Relaxed crystal structures

InGa3Sb4 (P-43m), relaxed in HSE06+D3:
{"group": "P-43m", "cell": {"a": 6.144}, "sites": [["In", "1a", 0, 0, 0], ["Ga", "3c", 0, 0.5, 0.5], ["Sb", "4e", 0.2582, 0.2582, 0.2582]]}

AgMgGaTe3 (Cm), relaxed in HSE06+D3:
{"group": "Cm", "cell": {"a": 14.622, "b": 4.345, "c": 6.348, "beta": 115.98}, "sites": [["Ag", "2a", 0, 0, 0], ["Mg", "2a", 0.3282, 0, 0.3312], ["Ga", "2a", 0.6597, 0, 0.6454], ["Te", "2a", 0.163, 0, 0.8932], ["Te", "2a", 0.4984, 0, 0.2602], ["Te", "2a", 0.8236, 0, 0.5856]]}

AgMgGaTe3 (C2221), relaxed in HSE06+D3:
{"group": "C222_1", "cell": {"a": 18.163, "b": 6.353, "c": 6.255}, "sites": [["Ag", "4a", 0.4139, 0, 0], ["Mg", "4a", 0.7551, 0, 0], ["Ga", "4a", 0.0785, 0, 0], ["Te", "4b", 0, 0.7609, 0.25], ["Te", "8c", 0.1634, 0.2419, 0.2278]]}

ZnGa2Te4 (I-4), relaxed in HSE06+D3:
{"group": "I-4", "cell": {"a": 5.887, "c": 11.654}, "sites": [["Zn", "2a", 0, 0, 0], ["Ga", "2b", 0, 0, 0.5], ["Ga", "2c", 0, 0.5, 0.25], ["Te", "8g", 0.2285, 0.2677, 0.6353]]}

Ga4SnSb2Te (I-4), relaxed in HSE06+D3:
{"group": "I-4", "cell": {"a": 6.103, "c": 12.095}, "sites": [["Ga", "8g", 0.2468, 0.2587, 0.1193], ["Sn", "2b", 0, 0, 0.5], ["Sb", "2a", 0, 0, 0], ["Sb", "2c", 0, 0.5, 0.25], ["Te", "2d", 0, 0.5, 0.75]]}
